Relaxed surfaces of MgNiGe2O6 (C2/c)

Miller indices refer to the conventional cell with roughly a = 9.7 Å, b = 9.0 Å, c = 5.2 Å, beta = 101.1°. A slab's termination, or an adsorbate's site, needn't be the most stable one. Unless it was free, the lattice is the bulk crystal's, which may come from another functional.

A (110) slab with H added as an adsorbate (16 Ge, 1 H, 8 Mg, 8 Ni and 48 O atoms, net moment 0.4 μB), relaxed in RPBE with the first 60 atoms held:
81
Lattice="5.2672 0 0 1.9728 13.2926 0 0 0 27.2734" pbc="T T F"
O 3.288 1.909 5.929
O 4.274 8.556 5.929
Ni 3.968 3.572 6.58
O 4.805 5.561 6.561
Ni 4.954 10.218 6.58
O 5.791 12.208 6.561
Ge 3.141 0.505 6.957
Ge 4.127 7.151 6.957
O 5.716 3.083 7.299
O 6.703 9.729 7.299
O 1.364 0.246 7.506
O 2.35 6.892 7.506
Mg 1.16 4.949 7.71
Mg 2.146 11.595 7.71
O 2.962 4.071 8.238
O 3.949 10.717 8.238
Ge 0.491 1.652 8.331
Ge 1.478 8.298 8.331
O 4.05 0.989 8.551
O 5.037 7.635 8.551
O 5.46 4.926 9.6
O 6.446 11.573 9.6
Ge 3.738 4.324 9.793
Ge 4.724 10.97 9.793
O 1.243 1.934 9.891
O 2.23 8.58 9.891
O 2.831 5.762 10.474
O 3.817 12.409 10.474
Mg 2.974 1.119 10.568
Mg 3.961 7.765 10.568
O 3.807 3.016 10.996
O 4.793 9.663 10.996
Ge 1.119 5.501 11.083
Ge 2.105 12.147 11.083
O 4.658 0.374 11.507
O 5.644 7.02 11.507
Ni 0.335 2.198 11.744
Ni 1.322 8.844 11.744
O 1.179 4.153 12.244
O 2.165 10.799 12.244
O 2.116 1.412 12.529
O 3.102 8.058 12.529
Ni 2.959 3.367 13.03
Ni 3.945 10.013 13.03
O 3.904 5.191 13.267
O 4.89 11.837 13.267
Ge 2.175 0.064 13.69
Ge 3.162 6.711 13.69
O 4.755 2.549 13.778
O 5.741 9.195 13.778
Mg 5.587 4.446 14.206
Mg 6.573 11.093 14.206
O 1.45 6.449 14.299
O 2.437 13.095 14.299
O 2.051 3.631 14.882
O 3.038 10.278 14.882
Ge 4.824 1.241 14.98
Ge 5.81 7.888 14.98
O 3.102 0.639 15.173
O 4.088 7.285 15.173
O 5.498 11.214 16.229
O 4.514 4.524 16.257
Ge 3.78 10.574 16.444
O 0.337 1.523 16.522
Ge 2.775 3.892 16.455
O 1.283 8.118 16.555
Mg 2.103 0.656 17.081
Mg 3.101 7.334 17.051
O 1.933 5.366 17.247
O 2.901 11.986 17.263
O 3.808 9.16 17.5
O 2.714 2.592 17.649
Ge 5.441 5.15 17.73
Ge 6.401 11.698 17.816
Ni 4.59 1.778 18.226
Ni 5.568 8.693 18.24
O 5.676 13.276 18.218
O 4.664 6.619 18.262
H 1.182 3.342 18.749
O 5.508 3.642 18.817
O 6.256 10.336 18.894

A (110) slab with H added as an adsorbate (16 Ge, 1 H, 8 Mg, 8 Ni and 48 O atoms, net moment 0.3 μB), relaxed in RPBE with the first 60 atoms held:
81
Lattice="5.2672 0 0 1.9728 13.2926 0 0 0 27.2734" pbc="T T F"
O 3.288 1.909 5.929
O 4.274 8.556 5.929
Ni 3.968 3.572 6.58
O 4.805 5.561 6.561
Ni 4.954 10.218 6.58
O 5.791 12.208 6.561
Ge 3.141 0.505 6.957
Ge 4.127 7.151 6.957
O 5.716 3.083 7.299
O 6.703 9.729 7.299
O 1.364 0.246 7.506
O 2.35 6.892 7.506
Mg 1.16 4.949 7.71
Mg 2.146 11.595 7.71
O 2.962 4.071 8.238
O 3.949 10.717 8.238
Ge 0.491 1.652 8.331
Ge 1.478 8.298 8.331
O 4.05 0.989 8.551
O 5.037 7.635 8.551
O 5.46 4.926 9.6
O 6.446 11.573 9.6
Ge 3.738 4.324 9.793
Ge 4.724 10.97 9.793
O 1.243 1.934 9.891
O 2.23 8.58 9.891
O 2.831 5.762 10.474
O 3.817 12.409 10.474
Mg 2.974 1.119 10.568
Mg 3.961 7.765 10.568
O 3.807 3.016 10.996
O 4.793 9.663 10.996
Ge 1.119 5.501 11.083
Ge 2.105 12.147 11.083
O 4.658 0.374 11.507
O 5.644 7.02 11.507
Ni 0.335 2.198 11.744
Ni 1.322 8.844 11.744
O 1.179 4.153 12.244
O 2.165 10.799 12.244
O 2.116 1.412 12.529
O 3.102 8.058 12.529
Ni 2.959 3.367 13.03
Ni 3.945 10.013 13.03
O 3.904 5.191 13.267
O 4.89 11.837 13.267
Ge 2.175 0.064 13.69
Ge 3.162 6.711 13.69
O 4.755 2.549 13.778
O 5.741 9.195 13.778
Mg 5.587 4.446 14.206
Mg 6.573 11.093 14.206
O 1.45 6.449 14.299
O 2.437 13.095 14.299
O 2.051 3.631 14.882
O 3.038 10.278 14.882
Ge 4.824 1.241 14.98
Ge 5.81 7.888 14.98
O 3.102 0.639 15.173
O 4.088 7.285 15.173
O 4.495 4.55 16.245
O 5.535 11.273 16.244
Ge 2.776 3.872 16.449
Ge 3.819 10.598 16.43
O 0.319 1.534 16.532
O 1.271 8.047 16.579
Mg 2.107 0.652 17.045
Mg 3.124 7.382 17.032
O 2.955 12.025 17.243
O 1.858 5.261 17.29
O 2.812 2.498 17.525
O 3.947 9.157 17.458
Ge 5.434 4.795 17.812
Ge 6.458 11.815 17.84
Ni 5.864 9.128 18.081
O 3.721 0.07 18.21
Ni 4.555 1.89 18.285
O 4.544 6.359 18.336
O 5.272 3.545 18.985
O 6.389 10.593 19.09
H 4.39 6.329 19.297

A (110) slab with H added as an adsorbate (16 Ge, 1 H, 8 Mg, 8 Ni and 48 O atoms, net moment 1 μB), relaxed in RPBE with the first 60 atoms held:
81
Lattice="5.2672 0 0 1.9728 13.2926 0 0 0 27.2734" pbc="T T F"
O 3.288 1.909 5.929
O 4.274 8.556 5.929
Ni 3.968 3.572 6.58
O 4.805 5.561 6.561
Ni 4.954 10.218 6.58
O 5.791 12.208 6.561
Ge 3.141 0.505 6.957
Ge 4.127 7.151 6.957
O 5.716 3.083 7.299
O 6.703 9.729 7.299
O 1.364 0.246 7.506
O 2.35 6.892 7.506
Mg 1.16 4.949 7.71
Mg 2.146 11.595 7.71
O 2.962 4.071 8.238
O 3.949 10.717 8.238
Ge 0.491 1.652 8.331
Ge 1.478 8.298 8.331
O 4.05 0.989 8.551
O 5.037 7.635 8.551
O 5.46 4.926 9.6
O 6.446 11.573 9.6
Ge 3.738 4.324 9.793
Ge 4.724 10.97 9.793
O 1.243 1.934 9.891
O 2.23 8.58 9.891
O 2.831 5.762 10.474
O 3.817 12.409 10.474
Mg 2.974 1.119 10.568
Mg 3.961 7.765 10.568
O 3.807 3.016 10.996
O 4.793 9.663 10.996
Ge 1.119 5.501 11.083
Ge 2.105 12.147 11.083
O 4.658 0.374 11.507
O 5.644 7.02 11.507
Ni 0.335 2.198 11.744
Ni 1.322 8.844 11.744
O 1.179 4.153 12.244
O 2.165 10.799 12.244
O 2.116 1.412 12.529
O 3.102 8.058 12.529
Ni 2.959 3.367 13.03
Ni 3.945 10.013 13.03
O 3.904 5.191 13.267
O 4.89 11.837 13.267
Ge 2.175 0.064 13.69
Ge 3.162 6.711 13.69
O 4.755 2.549 13.778
O 5.741 9.195 13.778
Mg 5.587 4.446 14.206
Mg 6.573 11.093 14.206
O 1.45 6.449 14.299
O 2.437 13.095 14.299
O 2.051 3.631 14.882
O 3.038 10.278 14.882
Ge 4.824 1.241 14.98
Ge 5.81 7.888 14.98
O 3.102 0.639 15.173
O 4.088 7.285 15.173
O 4.51 4.579 16.227
O 5.506 11.217 16.204
Ge 2.804 3.907 16.444
Ge 3.803 10.551 16.434
O 0.337 1.488 16.536
O 1.292 8.159 16.54
Mg 3.094 7.293 17.044
Mg 2.143 0.592 17.066
O 1.934 5.316 17.27
O 2.932 11.956 17.265
O 2.851 2.47 17.473
O 3.851 9.12 17.452
Ge 5.427 5.066 17.81
Ge 6.421 11.664 17.793
Ni 4.6 1.989 18.189
O 4.739 6.665 18.196
O 5.742 13.252 18.211
Ni 5.539 8.568 18.313
O 5.261 3.667 18.843
O 6.349 10.228 18.8
H 4.954 8.692 19.614

A (110) slab (16 Ge, 8 Mg, 8 Ni and 48 O atoms), relaxed in RPBE with the first 60 atoms held:
80
Lattice="5.2672 0 0 1.9728 13.2926 0 0 0 27.2734" pbc="T T F"
O 3.288 1.909 5.929
O 4.274 8.556 5.929
Ni 3.968 3.572 6.58
O 4.805 5.561 6.561
Ni 4.954 10.218 6.58
O 5.791 12.208 6.561
Ge 3.141 0.505 6.957
Ge 4.127 7.151 6.957
O 5.716 3.083 7.299
O 6.703 9.729 7.299
O 1.364 0.246 7.506
O 2.35 6.892 7.506
Mg 1.16 4.949 7.71
Mg 2.146 11.595 7.71
O 2.962 4.071 8.238
O 3.949 10.717 8.238
Ge 0.491 1.652 8.331
Ge 1.478 8.298 8.331
O 4.05 0.989 8.551
O 5.037 7.635 8.551
O 5.46 4.926 9.6
O 6.446 11.573 9.6
Ge 3.738 4.324 9.793
Ge 4.724 10.97 9.793
O 1.243 1.934 9.891
O 2.23 8.58 9.891
O 2.831 5.762 10.474
O 3.817 12.409 10.474
Mg 2.974 1.119 10.568
Mg 3.961 7.765 10.568
O 3.807 3.016 10.996
O 4.793 9.663 10.996
Ge 1.119 5.501 11.083
Ge 2.105 12.147 11.083
O 4.658 0.374 11.507
O 5.644 7.02 11.507
Ni 0.335 2.198 11.744
Ni 1.322 8.844 11.744
O 1.179 4.153 12.244
O 2.165 10.799 12.244
O 2.116 1.412 12.529
O 3.102 8.058 12.529
Ni 2.959 3.367 13.03
Ni 3.945 10.013 13.03
O 3.904 5.191 13.267
O 4.89 11.837 13.267
Ge 2.175 0.064 13.69
Ge 3.162 6.711 13.69
O 4.755 2.549 13.778
O 5.741 9.195 13.778
Mg 5.587 4.446 14.206
Mg 6.573 11.093 14.206
O 1.45 6.449 14.299
O 2.437 13.095 14.299
O 2.051 3.631 14.882
O 3.038 10.278 14.882
Ge 4.824 1.241 14.98
Ge 5.81 7.888 14.98
O 3.102 0.639 15.173
O 4.088 7.285 15.173
O 4.51 4.577 16.222
O 5.495 11.224 16.225
Ge 2.802 3.913 16.443
Ge 3.787 10.559 16.444
O 0.332 1.495 16.534
O 1.317 8.145 16.535
Mg 2.133 0.614 17.061
Mg 3.117 7.262 17.062
O 1.929 5.322 17.263
O 2.916 11.967 17.268
O 2.844 2.482 17.475
O 3.829 9.129 17.476
Ge 5.419 5.062 17.817
Ge 6.405 11.708 17.819
O 3.758 0.007 18.213
Ni 4.592 1.994 18.193
O 4.74 6.652 18.21
Ni 5.577 8.639 18.194
O 5.27 3.659 18.845
O 6.256 10.304 18.847

A (110) slab (16 Ge, 8 Mg, 8 Ni and 48 O atoms), relaxed in r2SCAN+U:
80
Lattice="5.1527 0 0 1.782 12.9637 0 0 0 26.929" pbc="T T F"
O 4.225 2.255 7.289
O 5.12 8.736 7.288
Ni 4.829 3.918 7.79
O 5.556 5.736 7.844
Ni 5.723 10.399 7.79
O 6.448 12.219 7.845
Ge 4.021 0.843 8.251
Ge 4.912 7.325 8.25
O 1.44 3.313 8.398
O 2.332 9.798 8.398
O 2.284 0.563 8.729
O 3.174 7.047 8.725
Mg 2.071 5.144 8.883
Mg 2.963 11.628 8.885
O 3.765 4.288 9.449
Ge 1.441 1.984 9.499
Ge 2.331 8.467 9.498
O 4.655 10.769 9.451
O 4.927 1.307 9.777
O 5.818 7.79 9.777
O 1.113 5.136 10.727
O 2.002 11.62 10.729
Ge 4.571 4.567 10.938
Ge 5.46 11.048 10.941
O 2.177 2.255 11.029
O 3.068 8.736 11.027
O 3.699 5.992 11.608
O 4.589 12.474 11.611
Mg 3.868 1.427 11.707
Mg 4.76 7.908 11.706
O 4.669 3.294 12.121
O 5.561 9.776 12.124
Ge 2.013 5.717 12.183
Ge 2.902 12.199 12.185
O 0.371 0.705 12.623
O 1.263 7.187 12.623
Ni 1.289 2.501 12.855
Ni 2.18 8.982 12.856
O 2.107 4.392 13.311
O 2.998 10.872 13.311
O 3.04 1.704 13.623
O 3.93 8.184 13.621
Ni 3.858 3.594 14.076
Ni 4.747 10.077 14.078
O 4.774 5.39 14.312
O 5.665 11.871 14.312
Ge 3.134 0.379 14.75
O 0.477 2.802 14.809
Ge 4.025 6.86 14.75
O 1.366 9.283 14.811
Mg 1.277 4.668 15.227
Mg 2.168 11.151 15.227
O 1.447 0.102 15.323
O 2.338 6.584 15.324
O 2.97 3.841 15.907
O 3.857 10.32 15.907
Ge 0.579 1.53 15.993
Ge 1.468 8.011 15.994
O 4.037 0.958 16.205
O 4.925 7.44 16.206
O 5.373 4.786 17.158
O 6.259 11.271 17.157
Ge 3.705 4.113 17.436
Ge 4.592 10.595 17.436
O 1.382 1.814 17.481
O 2.272 8.29 17.484
Mg 3.074 0.954 18.047
Mg 3.966 7.437 18.05
O 2.862 5.533 18.206
O 3.749 12.017 18.204
O 3.707 2.782 18.537
O 4.594 9.268 18.54
Ge 1.124 5.256 18.682
Ge 2.012 11.738 18.682
O 4.74 0.363 19.088
Ni 0.313 2.186 19.149
O 5.632 6.843 19.087
Ni 1.205 8.664 19.141
O 0.919 3.848 19.65
O 1.81 10.327 19.644

A (110) slab with CO added as an adsorbate (1 C, 16 Ge, 8 Mg, 8 Ni and 49 O atoms), relaxed in r2SCAN+U with the first 24 atoms held:
82
Lattice="5.1527 0 0 1.782 12.9637 0 0 0 26.929" pbc="T T F"
O 4.115 2.202 5.909
O 5.004 8.686 5.913
Ni 4.793 3.875 6.52
O 5.571 5.776 6.541
Ni 5.686 10.358 6.52
O 6.464 12.256 6.539
Ge 3.994 0.845 6.93
Ge 4.885 7.328 6.933
O 1.354 3.354 7.244
O 2.245 9.836 7.25
O 2.261 0.572 7.477
O 3.152 7.052 7.479
Mg 2.047 5.184 7.651
Mg 2.938 11.664 7.653
O 3.797 4.303 8.176
O 4.69 10.788 8.175
Ge 1.41 1.968 8.269
Ge 2.302 8.448 8.272
O 4.883 1.317 8.488
O 5.774 7.8 8.491
O 1.11 5.159 9.492
O 1.999 11.642 9.493
Ge 4.574 4.571 9.685
Ge 5.463 11.052 9.686
O 2.161 2.25 9.79
O 3.053 8.728 9.79
Mg 3.863 1.429 10.441
O 3.69 5.983 10.362
Mg 4.753 7.903 10.437
O 4.581 12.471 10.353
O 4.669 3.297 10.868
O 5.553 9.773 10.86
Ge 2.899 12.21 10.945
Ge 2.008 5.716 10.956
O 0.367 0.718 11.38
O 1.252 7.189 11.374
Ni 1.288 2.508 11.622
Ni 2.171 8.98 11.61
O 2.114 4.393 12.086
O 2.985 10.881 12.063
O 3.039 1.712 12.371
O 3.928 8.178 12.358
Ni 3.876 3.598 12.836
Ni 4.737 10.075 12.808
O 4.8 5.381 13.091
O 5.645 11.879 13.056
Ge 3.111 0.385 13.494
Ge 4.034 6.857 13.487
O 1.355 9.282 13.546
O 0.492 2.81 13.603
Mg 1.316 4.669 14.034
Mg 2.145 11.152 13.976
O 1.433 0.126 14.103
O 2.349 6.595 14.074
O 3.84 10.322 14.614
O 3.03 3.839 14.68
Ge 1.465 8.018 14.737
Ge 0.539 1.532 14.782
O 4.933 7.423 14.941
O 4 0.95 14.959
O 6.271 11.221 15.894
O 5.501 4.732 16.023
Ge 4.58 10.617 16.134
Ge 3.797 4.153 16.191
O 2.237 8.317 16.239
O 1.264 1.798 16.324
Mg 3.014 0.948 16.777
Mg 3.984 7.442 16.772
O 2.954 5.594 16.897
O 3.703 12.016 16.901
O 3.788 2.776 17.248
O 4.658 9.264 17.192
Ge 1.99 11.671 17.451
Ge 1.234 5.344 17.561
O 4.56 0.203 17.845
O 5.621 6.88 17.835
Ni 1.226 8.719 17.91
Ni 5.382 1.952 18.024
O 1.933 10.361 18.523
C 1.616 4.2 19.204
O 1.195 3.004 19.25
O 2.289 4.832 19.977

A (110) slab with CO added as an adsorbate (1 C, 16 Ge, 8 Mg, 8 Ni and 49 O atoms, net moment 2 μB), relaxed in r2SCAN+U with the first 24 atoms held:
82
Lattice="5.1527 0 0 1.782 12.9637 0 0 0 26.929" pbc="T T F"
O 4.115 2.202 5.909
O 5.004 8.686 5.913
Ni 4.793 3.875 6.52
O 5.571 5.776 6.541
Ni 5.686 10.358 6.52
O 6.464 12.256 6.539
Ge 3.994 0.845 6.93
Ge 4.885 7.328 6.933
O 1.354 3.354 7.244
O 2.245 9.836 7.25
O 2.261 0.572 7.477
O 3.152 7.052 7.479
Mg 2.047 5.184 7.651
Mg 2.938 11.664 7.653
O 3.797 4.303 8.176
O 4.69 10.788 8.175
Ge 1.41 1.968 8.269
Ge 2.302 8.448 8.272
O 4.883 1.317 8.488
O 5.774 7.8 8.491
O 1.11 5.159 9.492
O 1.999 11.642 9.493
Ge 4.574 4.571 9.685
Ge 5.463 11.052 9.686
O 2.159 2.245 9.791
O 3.055 8.73 9.789
Mg 3.862 1.425 10.439
O 3.69 5.985 10.356
Mg 4.754 7.907 10.437
O 4.581 12.47 10.357
O 4.665 3.293 10.865
O 5.557 9.775 10.861
Ge 2.009 5.72 10.95
Ge 2.9 12.204 10.951
O 0.364 0.712 11.382
O 1.255 7.193 11.37
Ni 1.283 2.502 11.615
Ni 2.176 8.983 11.612
O 2.104 4.388 12.068
O 3.002 10.88 12.075
O 3.038 1.704 12.372
O 3.931 8.186 12.362
Ni 3.856 3.596 12.828
Ni 4.754 10.073 12.823
O 4.776 5.382 13.061
O 5.674 11.869 13.067
Ge 3.137 0.376 13.493
Ge 4.025 6.859 13.487
O 1.367 9.288 13.549
O 0.478 2.808 13.587
Mg 1.281 4.685 13.991
Mg 2.177 11.142 13.998
O 1.459 0.109 14.1
O 2.337 6.581 14.051
O 2.972 3.854 14.661
Ge 1.474 8.016 14.74
O 3.885 10.33 14.664
Ge 0.571 1.527 14.759
O 4.931 7.426 14.936
O 4.033 0.944 14.955
O 6.295 11.273 15.937
O 5.391 4.809 15.964
Ge 3.715 4.145 16.18
O 2.262 8.323 16.209
Ge 4.638 10.585 16.183
O 1.34 1.784 16.278
Mg 3.096 0.914 16.792
Mg 3.945 7.447 16.758
O 2.861 5.546 16.971
O 3.753 11.947 17.011
O 3.776 2.753 17.204
O 4.763 9.208 17.228
Ge 1.13 5.29 17.505
Ge 2.003 11.711 17.496
O 4.722 0.315 17.901
Ni 0.341 2.241 17.921
O 5.568 6.849 17.902
Ni 6.299 8.656 18.18
O 0.991 3.937 18.533
O 1.707 10.406 18.577
C 2.241 8.196 19.512
O 2.892 7.991 20.413

A (110) slab with CO added as an adsorbate (1 C, 16 Ge, 8 Mg, 8 Ni and 49 O atoms), relaxed in r2SCAN+U with the first 24 atoms held:
82
Lattice="5.1527 0 0 1.782 12.9637 0 0 0 26.929" pbc="T T F"
O 4.115 2.202 5.909
O 5.004 8.686 5.913
Ni 4.793 3.875 6.52
O 5.571 5.776 6.541
Ni 5.686 10.358 6.52
O 6.464 12.256 6.539
Ge 3.994 0.845 6.93
Ge 4.885 7.328 6.933
O 1.354 3.354 7.244
O 2.245 9.836 7.25
O 2.261 0.572 7.477
O 3.152 7.052 7.479
Mg 2.047 5.184 7.651
Mg 2.938 11.664 7.653
O 3.797 4.303 8.176
O 4.69 10.788 8.175
Ge 1.41 1.968 8.269
Ge 2.302 8.448 8.272
O 4.883 1.317 8.488
O 5.774 7.8 8.491
O 1.11 5.159 9.492
O 1.999 11.642 9.493
Ge 4.574 4.571 9.685
Ge 5.463 11.052 9.686
O 2.161 2.247 9.789
O 3.053 8.729 9.792
Mg 3.862 1.424 10.436
O 3.691 5.988 10.355
Mg 4.755 7.908 10.441
O 4.579 12.467 10.357
O 4.664 3.292 10.861
Ge 2.01 5.723 10.948
O 5.558 9.776 10.865
Ge 2.898 12.202 10.953
O 0.362 0.711 11.378
O 1.257 7.195 11.378
Ni 1.282 2.501 11.612
Ni 2.177 8.986 11.618
O 2.101 4.395 12.069
O 3 10.875 12.077
O 3.037 1.7 12.362
O 3.931 8.188 12.369
Ni 3.854 3.593 12.818
Ni 4.755 10.076 12.831
O 4.772 5.386 13.058
O 5.676 11.865 13.065
Ge 3.137 0.374 13.485
Ge 4.023 6.859 13.49
O 0.473 2.802 13.565
O 1.374 9.288 13.581
Mg 1.272 4.672 13.992
Mg 2.182 11.152 14.008
O 1.455 0.109 14.081
O 2.343 6.596 14.087
O 2.968 3.843 14.637
Ge 0.569 1.528 14.743
O 3.886 10.328 14.668
Ge 1.46 8.013 14.762
O 4.033 0.943 14.942
O 4.925 7.42 14.947
O 5.397 4.762 15.933
O 6.319 11.274 15.945
Ge 3.712 4.13 16.158
Ge 4.648 10.608 16.185
O 1.342 1.795 16.254
O 2.239 8.284 16.269
Mg 3.093 0.925 16.779
Mg 3.981 7.407 16.777
O 2.855 5.526 16.944
O 3.788 12.008 16.969
O 3.775 2.753 17.194
O 4.745 9.218 17.209
Ge 1.125 5.237 17.491
Ge 2.045 11.764 17.499
O 4.723 0.349 17.886
Ni 0.343 2.229 17.909
O 5.56 6.769 17.889
Ni 1.3 8.648 17.992
O 1.029 3.89 18.528
O 1.879 10.447 18.558
C 2.754 8.231 19.393
O 3.391 8.305 20.316

A (110) slab with H2O added as an adsorbate (16 Ge, 2 H, 8 Mg, 8 Ni and 49 O atoms), relaxed in r2SCAN+U with the first 24 atoms held:
83
Lattice="5.1527 0 0 1.782 12.9637 0 0 0 26.929" pbc="T T F"
O 4.115 2.202 5.909
O 5.004 8.686 5.913
Ni 4.793 3.875 6.52
O 5.571 5.776 6.541
Ni 5.686 10.358 6.52
O 6.464 12.256 6.539
Ge 3.994 0.845 6.93
Ge 4.885 7.328 6.933
O 1.354 3.354 7.244
O 2.245 9.836 7.25
O 2.261 0.572 7.477
O 3.152 7.052 7.479
Mg 2.047 5.184 7.651
Mg 2.938 11.664 7.653
O 3.797 4.303 8.176
O 4.69 10.788 8.175
Ge 1.41 1.968 8.269
Ge 2.302 8.448 8.272
O 4.883 1.317 8.488
O 5.774 7.8 8.491
O 1.11 5.159 9.492
O 1.999 11.642 9.493
Ge 4.574 4.571 9.685
Ge 5.463 11.052 9.686
O 2.155 2.244 9.796
O 3.056 8.73 9.788
O 3.688 5.985 10.359
Mg 4.755 7.904 10.433
O 4.585 12.471 10.356
Mg 3.852 1.424 10.462
O 4.661 3.294 10.867
O 5.556 9.776 10.862
Ge 2.902 12.216 10.943
Ge 2.007 5.716 10.954
O 0.36 0.715 11.38
O 1.255 7.193 11.374
Ni 1.278 2.499 11.631
Ni 2.176 8.986 11.605
O 2.101 4.391 12.08
O 2.988 10.884 12.058
O 3.027 1.701 12.408
O 3.93 8.188 12.351
Ni 3.857 3.592 12.833
Ni 4.747 10.09 12.801
O 4.783 5.384 13.06
O 5.636 11.896 13.106
Ge 4.028 6.859 13.469
Ge 3.098 0.399 13.573
O 0.456 2.798 13.591
O 1.365 9.301 13.551
Mg 1.284 4.661 14.007
Mg 2.17 11.178 13.957
O 1.4 0.114 14.107
O 2.345 6.6 14.064
O 3.861 10.316 14.611
O 2.997 3.866 14.668
Ge 1.46 8.018 14.719
Ge 0.506 1.527 14.786
O 4.925 7.436 14.923
O 3.981 0.943 15.046
O 6.325 11.22 15.933
O 5.445 4.809 15.952
Ge 4.632 10.599 16.111
Ge 3.76 4.161 16.177
O 2.223 8.303 16.234
O 1.303 1.832 16.267
Mg 3.971 7.435 16.744
O 2.908 5.596 16.916
O 3.757 11.957 16.924
Mg 2.925 1.028 17.159
O 4.684 9.246 17.171
O 3.876 2.817 17.253
Ge 1.183 5.351 17.481
Ge 2.096 11.518 17.46
O 5.573 6.86 17.863
Ni 1.219 8.648 17.914
O 4.686 0.06 18.047
Ni 0.509 2.452 17.959
O 1.123 4.115 18.631
O 2.006 10.238 18.56
H 0.229 0.421 18.669
O 1.752 1.181 18.828
H 2.08 1.484 19.677

A (110) slab with H2O added as an adsorbate (16 Ge, 2 H, 8 Mg, 8 Ni and 49 O atoms), relaxed in r2SCAN+U with the first 24 atoms held:
83
Lattice="5.1527 0 0 1.782 12.9637 0 0 0 26.929" pbc="T T F"
O 4.115 2.202 5.909
O 5.004 8.686 5.913
Ni 4.793 3.875 6.52
O 5.571 5.776 6.541
Ni 5.686 10.358 6.52
O 6.464 12.256 6.539
Ge 3.994 0.845 6.93
Ge 4.885 7.328 6.933
O 1.354 3.354 7.244
O 2.245 9.836 7.25
O 2.261 0.572 7.477
O 3.152 7.052 7.479
Mg 2.047 5.184 7.651
Mg 2.938 11.664 7.653
O 3.797 4.303 8.176
O 4.69 10.788 8.175
Ge 1.41 1.968 8.269
Ge 2.302 8.448 8.272
O 4.883 1.317 8.488
O 5.774 7.8 8.491
O 1.11 5.159 9.492
O 1.999 11.642 9.493
Ge 4.574 4.571 9.685
Ge 5.463 11.052 9.686
O 2.161 2.247 9.789
O 3.053 8.727 9.793
Mg 3.863 1.426 10.435
O 3.691 5.986 10.357
Mg 4.75 7.903 10.448
O 4.58 12.468 10.358
O 4.664 3.295 10.864
Ge 2.01 5.724 10.949
O 5.556 9.773 10.864
Ge 2.898 12.203 10.951
O 0.364 0.713 11.377
O 1.255 7.194 11.376
Ni 1.283 2.504 11.612
Ni 2.175 8.982 11.619
O 2.099 4.395 12.069
O 2.998 10.875 12.073
O 3.04 1.706 12.361
O 3.926 8.183 12.384
Ni 3.854 3.6 12.822
Ni 4.755 10.077 12.82
O 4.762 5.396 13.08
O 5.68 11.869 13.061
Ge 3.142 0.378 13.481
Ge 4.005 6.864 13.523
O 0.475 2.806 13.566
O 1.362 9.284 13.574
Mg 1.273 4.675 13.991
Mg 2.183 11.149 13.996
O 1.461 0.114 14.077
O 2.312 6.586 14.079
O 2.969 3.84 14.644
Ge 0.576 1.53 14.742
O 3.896 10.352 14.651
Ge 1.428 8.002 14.752
O 4.04 0.944 14.941
O 4.893 7.429 14.988
O 5.409 4.751 15.939
O 6.343 11.286 15.946
Ge 3.721 4.131 16.161
O 2.229 8.297 16.236
Ge 4.663 10.638 16.158
O 1.346 1.794 16.257
Mg 3.105 0.926 16.776
Mg 3.935 7.446 16.919
O 2.866 5.514 16.96
O 3.808 12.035 16.955
O 3.784 2.749 17.197
O 4.735 9.28 17.211
Ge 1.135 5.231 17.489
Ge 2.077 11.754 17.497
O 4.735 0.327 17.905
Ni 0.351 2.225 17.909
O 5.594 6.766 17.914
Ni 1.279 8.647 17.928
O 1.024 3.891 18.54
O 2.003 10.397 18.53
O 3.058 8.016 18.91
H 3.281 8.956 19.082
H 3.132 7.501 19.719

A (110) slab with H2O added as an adsorbate (16 Ge, 2 H, 8 Mg, 8 Ni and 49 O atoms, net moment 2 μB), relaxed in r2SCAN+U with the first 24 atoms held:
83
Lattice="5.1527 0 0 1.782 12.9637 0 0 0 26.929" pbc="T T F"
O 4.115 2.202 5.909
O 5.004 8.686 5.913
Ni 4.793 3.875 6.52
O 5.571 5.776 6.541
Ni 5.686 10.358 6.52
O 6.464 12.256 6.539
Ge 3.994 0.845 6.93
Ge 4.885 7.328 6.933
O 1.354 3.354 7.244
O 2.245 9.836 7.25
O 2.261 0.572 7.477
O 3.152 7.052 7.479
Mg 2.047 5.184 7.651
Mg 2.938 11.664 7.653
O 3.797 4.303 8.176
O 4.69 10.788 8.175
Ge 1.41 1.968 8.269
Ge 2.302 8.448 8.272
O 4.883 1.317 8.488
O 5.774 7.8 8.491
O 1.11 5.159 9.492
O 1.999 11.642 9.493
Ge 4.574 4.571 9.685
Ge 5.463 11.052 9.686
O 2.159 2.244 9.791
O 3.056 8.73 9.79
Mg 3.863 1.426 10.437
O 3.691 5.985 10.358
Mg 4.751 7.903 10.447
O 4.582 12.47 10.358
O 4.663 3.294 10.865
O 5.556 9.775 10.861
Ge 2.009 5.721 10.951
Ge 2.9 12.205 10.95
O 0.362 0.712 11.383
O 1.254 7.193 11.368
Ni 1.281 2.503 11.613
Ni 2.177 8.982 11.613
O 2.099 4.383 12.064
O 3.005 10.882 12.076
O 3.037 1.704 12.372
O 3.93 8.185 12.378
Ni 3.853 3.601 12.825
Ni 4.757 10.073 12.818
O 4.767 5.389 13.074
O 5.677 11.87 13.072
Ge 3.139 0.377 13.492
Ge 4.016 6.864 13.517
O 1.36 9.286 13.537
O 0.472 2.807 13.581
Mg 1.274 4.683 13.982
O 2.315 6.564 14.028
Mg 2.183 11.135 13.992
O 1.46 0.112 14.102
O 2.962 3.842 14.657
Ge 1.46 8.001 14.717
O 3.9 10.347 14.669
Ge 0.57 1.53 14.755
O 4.034 0.943 14.957
O 4.916 7.435 14.969
O 5.386 4.793 15.955
O 6.313 11.278 15.953
O 2.288 8.331 16.149
Ge 3.704 4.146 16.173
Ge 4.649 10.607 16.183
O 1.334 1.79 16.278
Mg 3.094 0.925 16.787
Mg 3.895 7.468 16.879
O 2.85 5.538 16.969
O 3.777 11.988 17.004
O 3.766 2.759 17.209
O 4.724 9.275 17.299
Ge 1.115 5.298 17.488
Ge 2.032 11.735 17.496
O 4.725 0.321 17.919
Ni 0.339 2.26 17.914
O 5.573 6.854 17.907
Ni 6.291 8.676 18.094
O 0.97 3.959 18.542
O 1.861 10.372 18.543
O 2.838 8.077 18.869
H 3.134 9.013 18.986
H 2.815 7.638 19.727
